Relaxed structures from a DFT study of Ti(N(CH3)2)3Cp adsorbed on N/Ti-terminated TiN(100)

They can include metastable forms and reference structures, such as a clean host or a free molecule. Learned potentials proposed many of the starting structures, and made any amorphous part.

A slab (C11H23N63Ti61), relaxed in rev-vdW-DF2 with the first 60 atoms held:
158
Lattice="12.3329 0 0 -5.8037 10.882 0 0 0 27.5" pbc="T T F"
N 0.01 0 6
Ti 7.627 0.363 6
N 2.912 0.726 6
Ti 10.529 1.088 6
N 5.814 1.451 6
Ti 1.098 1.814 6
N 8.716 2.176 6
Ti 4 2.539 6
N -0.715 2.902 6
Ti 6.902 3.265 6
N 2.186 3.627 6
Ti 9.804 3.99 6
N 5.088 4.353 6
Ti 0.373 4.715 6
N 7.99 5.078 6
Ti 3.275 5.441 6
N -1.441 5.804 6
Ti 6.177 6.167 6
N 1.461 6.529 6
Ti -3.255 6.892 6
N 4.363 7.255 6
Ti -0.353 7.617 6
N 7.265 7.98 6
Ti 2.549 8.343 6
N -2.166 8.706 6
Ti 5.451 9.068 6
N 0.736 9.431 6
Ti -3.98 9.794 6
N 3.637 10.156 6
Ti -1.078 10.519 6
Ti 0.01 0 8.115
N 7.627 0.363 8.115
Ti 2.912 0.726 8.115
N 10.529 1.088 8.115
Ti 5.814 1.451 8.115
N 1.098 1.814 8.115
Ti 8.716 2.176 8.115
N 4 2.539 8.115
Ti -0.715 2.902 8.115
N 6.902 3.265 8.115
Ti 2.186 3.627 8.115
N 9.804 3.99 8.115
Ti 5.088 4.353 8.115
N 0.373 4.715 8.115
Ti 7.99 5.078 8.115
N 3.275 5.441 8.115
Ti -1.441 5.804 8.115
N 6.177 6.167 8.115
Ti 1.461 6.529 8.115
N -3.255 6.892 8.115
Ti 4.363 7.255 8.115
N -0.353 7.617 8.115
Ti 7.265 7.98 8.115
N 2.549 8.343 8.115
Ti -2.166 8.706 8.115
N 5.451 9.068 8.115
Ti 0.736 9.431 8.115
N -3.98 9.794 8.115
Ti 3.637 10.156 8.115
N -1.078 10.519 8.115
N 0.01 0 10.245
Ti 7.627 0.362 10.224
N 2.911 0.727 10.246
Ti 10.534 1.097 10.231
N 5.814 1.451 10.248
Ti 1.092 1.819 10.236
N 8.715 2.176 10.248
Ti 4 2.537 10.227
N -0.717 2.903 10.236
Ti 6.902 3.265 10.224
N 2.187 3.627 10.241
Ti 9.81 3.986 10.227
N 5.089 4.352 10.247
Ti 0.368 4.707 10.232
N 7.991 5.078 10.248
Ti 3.275 5.441 10.225
N -1.441 5.804 10.248
Ti 6.174 6.168 10.222
N 1.46 6.527 10.247
Ti -3.255 6.892 10.224
N 4.362 7.255 10.248
Ti -0.352 7.618 10.225
N 7.265 7.98 10.247
Ti 2.55 8.342 10.22
N -2.166 8.705 10.247
Ti 5.451 9.068 10.224
N 0.737 9.43 10.248
Ti -3.978 9.796 10.227
N 3.639 10.159 10.248
Ti -1.077 10.519 10.225
Ti 2.917 0.723 12.248
Ti 5.816 1.451 12.243
Ti 8.713 2.176 12.245
Ti 2.195 3.632 12.234
Ti 5.092 4.354 12.241
Ti 7.992 5.077 12.242
Ti -1.443 5.806 12.243
Ti 1.462 6.531 12.239
Ti 4.363 7.255 12.242
Ti 7.265 7.977 12.241
Ti -2.165 8.704 12.242
Ti 0.736 9.431 12.243
Ti 3.637 10.156 12.241
Ti -5.793 10.876 12.237
Ti -0.731 2.91 12.262
N 7.628 0.362 12.396
N 10.527 1.082 12.387
N 1.105 1.81 12.384
N 4.003 2.54 12.395
N 6.902 3.265 12.395
N 9.797 3.994 12.384
N 0.378 4.721 12.386
N 3.277 5.442 12.395
N 6.177 6.167 12.394
N -3.255 6.892 12.395
N -0.352 7.617 12.398
N 2.55 8.343 12.394
N 5.451 9.067 12.398
N -3.98 9.79 12.39
N -1.077 10.518 12.396
H 0.082 2.497 14.268
H 2.542 0.441 14.757
H 2.088 3.709 14.884
C -0.614 2.863 15.034
H 6.838 10.238 15.278
H 0.027 4.983 15.351
H 10.599 0.995 15.542
H 3.685 3.937 15.634
C -0.56 4.128 15.677
H 2.486 5.258 15.688
C 10.848 2.024 15.786
C 2.603 4.155 15.752
C 2.633 0.656 15.851
H 3.248 1.554 15.978
C -5.247 10.477 16.338
H -2.627 10.67 16.279
N 1.332 0.817 16.461
H -4.678 9.611 16.731
C -1.377 4.063 16.829
C 10.384 2.763 16.895
H 6.146 10.54 16.904
N 2.088 3.612 16.993
Ti 0.525 2.476 17.081
H -1.54 4.875 17.534
H 9.715 2.398 17.67
H 3.908 3.876 18.046
C 2.831 4.127 18.129
H 2.763 5.233 18.189
H 1.684 0.586 18.975
N 0.299 2.181 18.981
H 2.445 3.705 19.065
H -1.115 3.688 19.44
C 1.033 1.127 19.671
C -0.562 2.873 19.921
H 0.34 0.403 20.149
H 11.038 2.182 20.387
H 1.66 1.55 20.482
H 0.031 3.313 20.748

A slab (C11H23N63Ti61), relaxed in rev-vdW-DF2 with the first 60 atoms held:
158
Lattice="12.3329 0 0 -5.8037 10.882 0 0 0 27.5" pbc="T T F"
N 0.01 0 6
Ti 7.627 0.363 6
N 2.912 0.726 6
Ti 10.529 1.088 6
N 5.814 1.451 6
Ti 1.098 1.814 6
N 8.716 2.176 6
Ti 4 2.539 6
N -0.715 2.902 6
Ti 6.902 3.265 6
N 2.186 3.627 6
Ti 9.804 3.99 6
N 5.088 4.353 6
Ti 0.373 4.715 6
N 7.99 5.078 6
Ti 3.275 5.441 6
N -1.441 5.804 6
Ti 6.177 6.167 6
N 1.461 6.529 6
Ti -3.255 6.892 6
N 4.363 7.255 6
Ti -0.353 7.617 6
N 7.265 7.98 6
Ti 2.549 8.343 6
N -2.166 8.706 6
Ti 5.451 9.068 6
N 0.736 9.431 6
Ti -3.98 9.794 6
N 3.637 10.156 6
Ti -1.078 10.519 6
Ti 0.01 0 8.115
N 7.627 0.363 8.115
Ti 2.912 0.726 8.115
N 10.529 1.088 8.115
Ti 5.814 1.451 8.115
N 1.098 1.814 8.115
Ti 8.716 2.176 8.115
N 4 2.539 8.115
Ti -0.715 2.902 8.115
N 6.902 3.265 8.115
Ti 2.186 3.627 8.115
N 9.804 3.99 8.115
Ti 5.088 4.353 8.115
N 0.373 4.715 8.115
Ti 7.99 5.078 8.115
N 3.275 5.441 8.115
Ti -1.441 5.804 8.115
N 6.177 6.167 8.115
Ti 1.461 6.529 8.115
N -3.255 6.892 8.115
Ti 4.363 7.255 8.115
N -0.353 7.617 8.115
Ti 7.265 7.98 8.115
N 2.549 8.343 8.115
Ti -2.166 8.706 8.115
N 5.451 9.068 8.115
Ti 0.736 9.431 8.115
N -3.98 9.794 8.115
Ti 3.637 10.156 8.115
N -1.078 10.519 8.115
N 0.011 0 10.245
Ti 7.624 0.358 10.232
Ti 10.53 1.087 10.226
N 5.813 1.451 10.242
Ti 1.101 1.812 10.226
N 8.715 2.175 10.247
Ti 3.997 2.536 10.23
N -0.716 2.901 10.244
Ti 6.901 3.264 10.224
N 2.187 3.627 10.243
Ti 9.802 3.99 10.22
N 5.088 4.353 10.243
Ti 0.373 4.715 10.225
N 7.99 5.079 10.247
Ti 3.274 5.44 10.225
N -1.44 5.805 10.248
Ti 6.178 6.168 10.221
N 1.461 6.529 10.247
Ti -3.254 6.894 10.225
N 4.363 7.255 10.249
Ti -0.351 7.624 10.229
N 7.266 7.982 10.248
Ti 2.547 8.345 10.228
N -2.167 8.707 10.244
Ti 5.452 9.069 10.225
N 0.735 9.432 10.239
Ti -3.976 9.798 10.232
N 3.637 10.156 10.249
Ti -1.079 10.519 10.231
N 2.913 0.725 10.255
Ti 5.81 1.45 12.237
Ti 8.716 2.178 12.24
Ti -0.72 2.902 12.235
Ti 2.185 3.628 12.24
Ti 5.093 4.357 12.234
Ti 7.991 5.078 12.242
Ti -1.442 5.801 12.24
Ti 1.463 6.526 12.24
Ti 4.362 7.255 12.243
Ti 7.263 7.978 12.242
Ti -2.17 8.707 12.243
Ti 0.734 9.433 12.248
Ti 3.64 10.157 12.244
Ti -5.791 10.88 12.243
Ti 2.917 0.731 12.271
N 7.628 0.366 12.404
N 10.53 1.089 12.397
N 1.097 1.813 12.367
N 4.002 2.544 12.39
N 6.901 3.266 12.39
N 9.803 3.989 12.393
N 0.372 4.714 12.396
N 3.275 5.441 12.399
N 6.177 6.167 12.393
N -3.256 6.89 12.395
N -0.354 7.61 12.382
N 2.55 8.341 12.397
N 5.451 9.068 12.396
N -3.98 9.794 12.395
N -1.077 10.518 12.385
H 0.276 8.826 14.493
H 1.121 2.719 14.701
H 0.591 0.585 14.778
H 6.691 1.512 14.827
H -2.117 8.423 14.765
H 4.693 3.304 14.864
H 1.028 10.293 15.217
H 2.644 3.399 15.341
C 0.345 9.459 15.409
C 1.862 2.65 15.522
H -4.168 10.2 15.46
C 1.294 0.35 15.606
N 2.403 1.301 15.612
C 6.131 1.832 15.707
C 5.105 2.801 15.736
C -1.879 8.758 15.802
N -0.973 9.896 15.82
H 0.81 8.794 16.168
H -1.427 7.88 16.307
H -2.825 8.987 16.309
H 1.325 2.946 16.45
H 0.703 0.396 16.544
Ti 4.1 0.707 16.452
C 6.327 1.359 17.034
C 4.661 2.933 17.077
H 7.033 0.592 17.345
H 3.857 3.577 17.428
C 5.425 2.048 17.881
N 3.318 0.025 18.101
H 1.825 1.515 18.209
H -1.064 9.38 18.398
C 2.361 0.808 18.858
H 5.322 1.908 18.955
C -1.789 9.976 18.968
H 1.612 0.157 19.35
H -2.503 9.284 19.459
H 2.853 1.394 19.666
H -1.24 10.498 19.782

A slab (C11H23N63Ti61), relaxed in rev-vdW-DF2 with the first 60 atoms held:
158
Lattice="12.3329 0 0 -5.8037 10.882 0 0 0 27.5" pbc="T T F"
N 0.01 0 6
Ti 7.627 0.363 6
N 2.912 0.726 6
Ti 10.529 1.088 6
N 5.814 1.451 6
Ti 1.098 1.814 6
N 8.716 2.176 6
Ti 4 2.539 6
N -0.715 2.902 6
Ti 6.902 3.265 6
N 2.186 3.627 6
Ti 9.804 3.99 6
N 5.088 4.353 6
Ti 0.373 4.715 6
N 7.99 5.078 6
Ti 3.275 5.441 6
N -1.441 5.804 6
Ti 6.177 6.167 6
N 1.461 6.529 6
Ti -3.255 6.892 6
N 4.363 7.255 6
Ti -0.353 7.617 6
N 7.265 7.98 6
Ti 2.549 8.343 6
N -2.166 8.706 6
Ti 5.451 9.068 6
N 0.736 9.431 6
Ti -3.98 9.794 6
N 3.637 10.156 6
Ti -1.078 10.519 6
Ti 0.01 0 8.115
N 7.627 0.363 8.115
Ti 2.912 0.726 8.115
N 10.529 1.088 8.115
Ti 5.814 1.451 8.115
N 1.098 1.814 8.115
Ti 8.716 2.176 8.115
N 4 2.539 8.115
Ti -0.715 2.902 8.115
N 6.902 3.265 8.115
Ti 2.186 3.627 8.115
N 9.804 3.99 8.115
Ti 5.088 4.353 8.115
N 0.373 4.715 8.115
Ti 7.99 5.078 8.115
N 3.275 5.441 8.115
Ti -1.441 5.804 8.115
N 6.177 6.167 8.115
Ti 1.461 6.529 8.115
N -3.255 6.892 8.115
Ti 4.363 7.255 8.115
N -0.353 7.617 8.115
Ti 7.265 7.98 8.115
N 2.549 8.343 8.115
Ti -2.166 8.706 8.115
N 5.451 9.068 8.115
Ti 0.736 9.431 8.115
N -3.98 9.794 8.115
Ti 3.637 10.156 8.115
N -1.078 10.519 8.115
N 0.01 0 10.246
Ti 7.629 0.361 10.232
N 2.912 0.726 10.242
Ti 10.525 1.082 10.228
N 5.816 1.451 10.244
Ti 1.098 1.815 10.223
N 8.715 2.176 10.248
Ti 4.002 2.538 10.226
N -0.717 2.901 10.248
Ti 6.901 3.261 10.228
N 2.186 3.628 10.247
Ti 9.804 3.991 10.224
N 5.088 4.353 10.247
Ti 0.372 4.718 10.221
N 7.99 5.077 10.248
Ti 3.273 5.441 10.225
N -1.441 5.804 10.247
Ti 6.178 6.165 10.222
N 1.462 6.531 10.245
Ti -3.253 6.891 10.223
N 4.363 7.254 10.245
Ti -0.351 7.618 10.229
N 7.265 7.98 10.248
Ti 2.551 8.349 10.233
N -2.165 8.706 10.245
Ti 5.447 9.071 10.227
N 0.736 9.432 10.249
Ti -3.98 9.794 10.223
N 3.636 10.156 10.24
Ti -1.075 10.522 10.226
Ti 0.014 0.001 12.238
Ti 2.91 0.726 12.236
Ti 5.813 1.452 12.248
Ti 8.714 2.179 12.243
Ti -0.714 2.904 12.242
Ti 2.186 3.628 12.241
Ti 5.089 4.353 12.242
Ti 7.99 5.079 12.244
Ti -1.442 5.802 12.242
Ti 1.459 6.525 12.24
Ti 4.368 7.25 12.237
Ti 7.266 7.98 12.242
Ti -2.169 8.706 12.238
Ti 0.733 9.437 12.25
Ti 3.639 10.156 12.255
N 7.627 0.365 12.395
N 10.535 1.094 12.383
N 1.099 1.814 12.394
N 3.997 2.542 12.387
N 6.902 3.266 12.398
N 9.804 3.991 12.395
N 0.373 4.716 12.392
N 3.275 5.441 12.395
N 6.177 6.167 12.394
N -3.255 6.892 12.397
N -0.353 7.618 12.399
N 2.55 8.339 12.392
N 5.455 9.066 12.392
N -3.98 9.793 12.393
N -1.079 10.517 12.376
H 4.027 10.756 14.467
H 4.868 1.316 14.575
H 2.087 7.705 14.784
H -2.281 10.305 14.825
H 3.596 9.08 14.985
H -0.555 7.702 15.154
C 3.79 10.098 15.34
H 6.434 1.471 15.434
H 8.809 1.767 15.426
C 5.389 1.16 15.547
C 1.587 7.714 15.752
H 4.733 10.084 15.929
C -1.911 10.229 15.871
C 0.187 7.716 15.951
N -0.531 10.657 15.97
N 2.686 10.651 16.09
H -2.046 9.194 16.206
H 4.895 1.856 16.26
C 8.779 1.171 16.366
H -2.575 10.873 16.486
H 9.775 1.285 16.841
Ti 1.039 9.848 16.784
H 8.026 1.61 17.032
C 2.215 7.773 17.027
H 3.287 7.806 17.212
C -0.057 7.789 17.345
H -1.03 7.838 17.83
C 1.198 7.816 18.011
H 4.74 0.497 18.411
N 0.959 10.803 18.472
H 2.982 10.38 18.89
C 5.567 0.41 19.127
H 1.348 7.879 19.086
C 2.073 10.733 19.398
H 5.742 1.406 19.583
H 8.094 0.849 19.831
H -0.563 10.619 19.95
H 1.866 10.052 20.252

A slab (C11H23N63Ti61), relaxed in rev-vdW-DF2 with the first 60 atoms held:
158
Lattice="12.3329 0 0 -5.8037 10.882 0 0 0 27.5" pbc="T T F"
N 0.01 0 6
Ti 7.627 0.363 6
N 2.912 0.726 6
Ti 10.529 1.088 6
N 5.814 1.451 6
Ti 1.098 1.814 6
N 8.716 2.176 6
Ti 4 2.539 6
N -0.715 2.902 6
Ti 6.902 3.265 6
N 2.186 3.627 6
Ti 9.804 3.99 6
N 5.088 4.353 6
Ti 0.373 4.715 6
N 7.99 5.078 6
Ti 3.275 5.441 6
N -1.441 5.804 6
Ti 6.177 6.167 6
N 1.461 6.529 6
Ti -3.255 6.892 6
N 4.363 7.255 6
Ti -0.353 7.617 6
N 7.265 7.98 6
Ti 2.549 8.343 6
N -2.166 8.706 6
Ti 5.451 9.068 6
N 0.736 9.431 6
Ti -3.98 9.794 6
N 3.637 10.156 6
Ti -1.078 10.519 6
Ti 0.01 0 8.115
N 7.627 0.363 8.115
Ti 2.912 0.726 8.115
N 10.529 1.088 8.115
Ti 5.814 1.451 8.115
N 1.098 1.814 8.115
Ti 8.716 2.176 8.115
N 4 2.539 8.115
Ti -0.715 2.902 8.115
N 6.902 3.265 8.115
Ti 2.186 3.627 8.115
N 9.804 3.99 8.115
Ti 5.088 4.353 8.115
N 0.373 4.715 8.115
Ti 7.99 5.078 8.115
N 3.275 5.441 8.115
Ti -1.441 5.804 8.115
N 6.177 6.167 8.115
Ti 1.461 6.529 8.115
N -3.255 6.892 8.115
Ti 4.363 7.255 8.115
N -0.353 7.617 8.115
Ti 7.265 7.98 8.115
N 2.549 8.343 8.115
Ti -2.166 8.706 8.115
N 5.451 9.068 8.115
Ti 0.736 9.431 8.115
N -3.98 9.794 8.115
Ti 3.637 10.156 8.115
N -1.078 10.519 8.115
N 0.009 0.001 10.248
Ti 7.629 0.365 10.228
N 2.912 0.725 10.241
Ti 10.524 1.087 10.23
N 5.814 1.451 10.25
Ti 1.101 1.812 10.228
N 8.715 2.176 10.24
Ti 3.999 2.535 10.228
N -0.716 2.901 10.249
Ti 6.903 3.261 10.23
N 2.186 3.628 10.246
Ti 9.8 3.988 10.227
N 5.088 4.351 10.248
Ti 0.372 4.717 10.222
N 7.989 5.077 10.248
Ti 3.274 5.442 10.224
N -1.442 5.803 10.248
Ti 6.177 6.167 10.223
N 1.461 6.53 10.247
Ti -3.255 6.89 10.222
N 4.364 7.255 10.249
Ti -0.351 7.618 10.224
N 7.265 7.981 10.249
Ti 2.551 8.345 10.23
N -2.166 8.705 10.241
Ti 5.45 9.069 10.226
N 0.736 9.432 10.245
Ti -3.977 9.798 10.227
N 3.637 10.156 10.242
Ti -1.08 10.523 10.228
Ti 0.012 0 12.242
Ti 2.914 0.726 12.249
Ti 8.71 2.178 12.246
Ti -0.715 2.903 12.242
Ti 2.184 3.631 12.238
Ti 5.09 4.353 12.242
Ti 7.99 5.08 12.243
Ti -1.441 5.803 12.242
Ti 1.459 6.529 12.241
Ti 4.364 7.253 12.244
Ti 7.264 7.98 12.243
Ti -2.168 8.7 12.23
Ti 0.736 9.436 12.239
Ti 3.637 10.155 12.245
Ti 5.814 1.444 12.253
N 7.628 0.361 12.379
N 10.534 1.09 12.386
N 1.097 1.816 12.396
N 4.003 2.542 12.379
N 6.899 3.265 12.398
N 9.804 3.992 12.395
N 0.373 4.717 12.394
N 3.275 5.441 12.396
N 6.176 6.167 12.395
N -3.255 6.892 12.394
N -0.353 7.618 12.391
N 2.547 8.342 12.405
N 5.453 9.068 12.397
N -3.979 9.792 12.398
N -1.078 10.515 12.387
H 3.096 1.545 14.571
H 8.941 1.931 14.592
H 3.832 10.7 14.627
H -1.256 9.015 14.864
H 4.712 3.217 15.031
H 1.348 8.436 15.026
H -2.453 10.724 15.085
C 3.431 0.887 15.406
H 7.44 2.483 15.395
C 8.332 1.858 15.525
C 3.383 10.539 15.636
N 8.006 0.472 15.811
N 4.777 1.241 15.821
C -0.674 9.001 15.782
H 3.183 9.471 15.76
C 0.702 8.698 15.864
C 4.834 2.691 16.001
H 2.692 1.057 16.219
H 8.967 2.31 16.316
H 4.189 10.826 16.348
H 5.78 3.004 16.459
Ti 6.237 0.139 16.562
H 4.012 3.04 16.66
C -1.142 9.311 17.088
C 1.095 8.822 17.224
H -2.154 9.606 17.353
H 2.097 8.682 17.622
C -0.048 9.19 17.98
N 6.502 1.154 18.202
H 8.599 0.981 18.287
H 4.432 1.421 18.508
C 7.745 1.184 18.946
C 5.379 1.465 19.065
H -0.073 9.366 19.053
H 7.897 2.173 19.424
H 5.478 2.481 19.495
H 7.756 0.431 19.764
H 5.305 0.761 19.922
